Relaxed structures from a DFT study of Hf(OiPr)4 adsorbed on Ru(0001), with a quarter layer of O in hcp hollows (2×2)

They can include metastable forms and reference structures, such as a clean host or a free molecule. Learned potentials proposed many of the starting structures, and made any amorphous part.

A slab (C12H28HfO11Ru112), relaxed in vdW-DF2 with the first 56 atoms held:
164
Lattice="14.7878 0 0 -7.3939 12.8066 0 0 0 32.1222" pbc="T T F"
Ru 4.225 0.61 5.181
Ru 11.619 0.61 5.181
Ru -0.529 1.524 5.181
Ru 6.866 1.524 5.181
Ru 2.113 2.439 5.181
Ru 9.506 2.439 5.181
Ru 4.753 3.354 5.181
Ru 12.147 3.354 5.181
Ru 0 4.269 5.181
Ru 7.394 4.269 5.181
Ru 2.64 5.184 5.181
Ru 10.035 5.184 5.181
Ru -2.113 6.098 5.181
Ru 5.282 6.098 5.181
Ru 0.528 7.013 5.181
Ru 7.922 7.013 5.181
Ru -4.225 7.928 5.181
Ru 3.169 7.928 5.181
Ru -1.584 8.843 5.181
Ru 5.81 8.843 5.181
Ru 1.056 9.757 5.181
Ru 8.45 9.757 5.181
Ru -3.697 10.672 5.181
Ru 3.697 10.672 5.181
Ru -1.056 11.587 5.181
Ru 6.337 11.587 5.181
Ru -5.809 12.502 5.181
Ru 1.584 12.502 5.181
Ru 5.809 0.305 7.384
Ru 13.203 0.305 7.384
Ru 1.056 1.22 7.384
Ru 8.45 1.22 7.384
Ru 3.697 2.135 7.384
Ru 11.09 2.135 7.384
Ru -1.056 3.05 7.384
Ru 6.337 3.05 7.384
Ru 1.584 3.963 7.384
Ru 8.979 3.963 7.384
Ru 4.225 4.878 7.384
Ru 11.619 4.878 7.384
Ru -0.528 5.793 7.384
Ru 6.866 5.793 7.384
Ru 2.113 6.708 7.384
Ru 9.506 6.708 7.384
Ru -2.641 7.623 7.384
Ru 4.753 7.623 7.384
Ru 0 8.537 7.384
Ru 7.394 8.537 7.384
Ru -4.753 9.452 7.384
Ru 2.64 9.452 7.384
Ru -2.113 10.367 7.384
Ru 5.282 10.367 7.384
Ru 0.528 11.282 7.384
Ru 7.922 11.282 7.384
Ru -4.225 12.197 7.384
Ru 3.169 12.197 7.384
Ru 4.218 0.612 9.545
Ru 9.508 2.443 9.546
Ru -0.002 4.264 9.544
Ru 5.281 6.095 9.545
Ru -4.226 7.926 9.549
Ru 1.062 9.736 9.519
Ru 6.336 11.584 9.548
Ru 11.623 0.612 9.638
Ru -0.563 1.528 9.618
Ru 6.872 1.502 9.609
Ru 2.129 2.466 9.615
Ru 12.156 3.318 9.618
Ru 4.716 3.363 9.616
Ru 7.413 4.294 9.616
Ru 2.649 5.154 9.614
Ru 9.999 5.191 9.614
Ru -2.092 6.121 9.619
Ru 0.495 7.014 9.612
Ru 7.931 6.98 9.613
Ru 3.191 7.947 9.612
Ru -1.586 8.821 9.623
Ru 5.777 8.848 9.617
Ru 8.474 9.782 9.616
Ru -3.704 10.669 9.636
Ru 3.705 10.654 9.622
Ru -1.07 11.607 9.582
Ru -5.799 12.468 9.615
Ru 1.581 12.526 9.584
Ru 0.502 11.357 11.625
Ru 1.055 1.217 11.678
Ru 6.332 3.055 11.681
Ru 11.615 4.875 11.678
Ru 2.108 6.711 11.677
Ru 7.396 8.537 11.677
Ru 5.912 0.299 11.759
Ru 13.178 0.399 11.783
Ru 8.375 1.156 11.761
Ru 11.195 2.119 11.785
Ru 3.652 2.242 11.782
Ru -1.13 2.967 11.786
Ru 1.685 3.945 11.79
Ru 8.942 4.069 11.787
Ru 4.153 4.805 11.787
Ru 6.97 5.776 11.789
Ru -0.559 5.888 11.789
Ru 9.435 6.626 11.786
Ru -2.536 7.59 11.788
Ru 4.715 7.717 11.788
Ru -0.062 8.446 11.775
Ru 2.749 9.414 11.775
Ru -4.793 9.541 11.783
Ru 5.224 10.28 11.781
Ru -2.037 10.381 11.777
Ru 8.04 11.259 11.785
Ru -4.296 12.126 11.777
Ru 3.102 12.157 11.78
O 4.229 0.618 12.893
O 9.497 2.438 12.905
O -0.007 4.267 12.915
O 5.281 6.102 12.917
O -4.221 7.918 12.909
O 6.349 11.575 12.903
O 1.043 9.8 12.988
O -1.505 10.624 14
O 2.584 11.969 13.991
H 6.396 2.486 14.266
H -3.513 10.197 14.259
H 4.471 12.78 14.251
Hf 0.532 11.298 14.58
H 4.543 10.342 14.84
H 1.44 7.743 14.911
H -2.089 8.194 14.903
C -2.639 10.301 14.907
C 3.702 12.347 14.895
H 5.183 1.778 15.345
C 6.14 2.304 15.318
H -3.071 12.384 15.342
O 7.408 0.21 15.356
H 10.256 1.485 15.362
H 2.95 8.361 15.603
C -2.399 8.963 15.614
C 4.285 11.106 15.576
H 6.028 3.276 15.807
C 1.977 7.928 15.844
C 10.662 0.621 15.891
H 8.196 2.029 15.874
C -2.912 11.45 15.883
C 7.25 1.489 15.997
H -3.325 8.627 16.089
O 0.898 10.121 16.089
H 5.198 11.377 16.115
H 2.139 6.966 16.339
H 3.573 10.687 16.287
H -1.634 9.065 16.385
H 11.533 0.947 16.468
H -3.813 11.223 16.461
H 9.913 0.242 16.589
H -2.082 11.581 16.582
C 1.166 8.861 16.756
H 0.192 8.397 16.948
C 6.986 1.281 17.498
H 6.026 0.784 17.655
H 7.772 0.664 17.941
H 6.967 2.243 18.016
H 2.837 9.561 17.972
C 1.842 9.134 18.108
H 1.943 8.202 18.67
H 1.242 9.83 18.696
